Relaxed surfaces of VNbO5 (P21/m)

Miller indices refer to the conventional cell with roughly a = 7.3 Å, b = 3.7 Å, c = 6.5 Å, beta = 90.1°. A slab's termination, or an adsorbate's site, needn't be the most stable one. Unless it was free, the lattice is the bulk crystal's, which may come from another functional.

A (100) slab (4 Nb, 20 O and 4 V atoms), relaxed in r2SCAN+rVV10:
28
Lattice="3.6698 0 0 0 6.4052 0 0 0 29.3807" pbc="T T F"
O 2.752 2.368 7.426
O 2.752 6.312 8.993
Nb 2.752 1.951 9.064
O 0.917 1.854 9.771
O 2.752 3.86 9.915
V 2.752 5.427 10.427
O 0.917 5.683 10.891
O 2.752 1.037 11.383
V 0.917 1.315 11.845
O 0.917 2.887 12.338
O 2.752 4.896 12.515
Nb 0.917 4.776 13.214
O 0.917 0.409 13.268
O 2.752 2.393 14.484
O 0.917 4.5 14.897
O 2.752 0.079 16.113
Nb 2.752 2.117 16.166
O 0.917 1.996 16.865
O 2.752 4.006 17.043
V 2.752 5.578 17.536
O 0.917 5.856 17.998
O 2.752 1.21 18.489
V 0.917 1.466 18.953
O 0.917 3.033 19.466
O 2.752 5.039 19.609
Nb 0.917 4.942 20.317
O 0.917 0.581 20.387
O 0.917 4.525 21.955

A (100) slab (6 Nb, 30 O and 6 V atoms), relaxed in r2SCAN+rVV10 with the first 16 atoms held:
42
Lattice="3.6698 0 0 0 6.4052 0 0 0 36.4692" pbc="T T F"
O 2.752 2.395 14.479
O 0.917 4.498 14.902
O 2.752 0.077 16.103
Nb 2.752 2.123 16.162
O 0.917 1.99 16.854
O 2.752 4.006 17.044
V 2.752 5.584 17.527
O 0.917 5.849 17.998
O 2.752 1.206 18.471
V 0.917 1.471 18.942
O 0.917 3.049 19.425
O 2.752 5.065 19.615
Nb 0.917 4.932 20.307
O 0.917 0.573 20.367
O 2.752 2.558 21.567
O 0.917 4.66 21.991
O 2.752 2.367 7.43
O 2.752 6.311 8.997
Nb 2.752 1.95 9.068
O 0.917 1.853 9.776
O 2.752 3.859 9.919
V 2.752 5.427 10.432
O 0.917 5.683 10.896
O 2.752 1.036 11.388
V 0.917 1.314 11.85
O 0.917 2.887 12.342
O 2.752 4.896 12.52
Nb 0.917 4.775 13.22
O 0.917 0.408 13.274
O 2.752 0.242 23.196
Nb 2.752 2.28 23.25
O 0.917 2.159 23.949
O 2.752 4.168 24.127
V 2.752 5.741 24.619
O 0.917 6.019 25.082
O 2.752 1.372 25.573
V 0.917 1.628 26.038
O 0.917 3.196 26.55
O 2.752 5.203 26.693
Nb 0.917 5.105 27.401
O 0.917 0.744 27.472
O 0.917 4.689 29.039
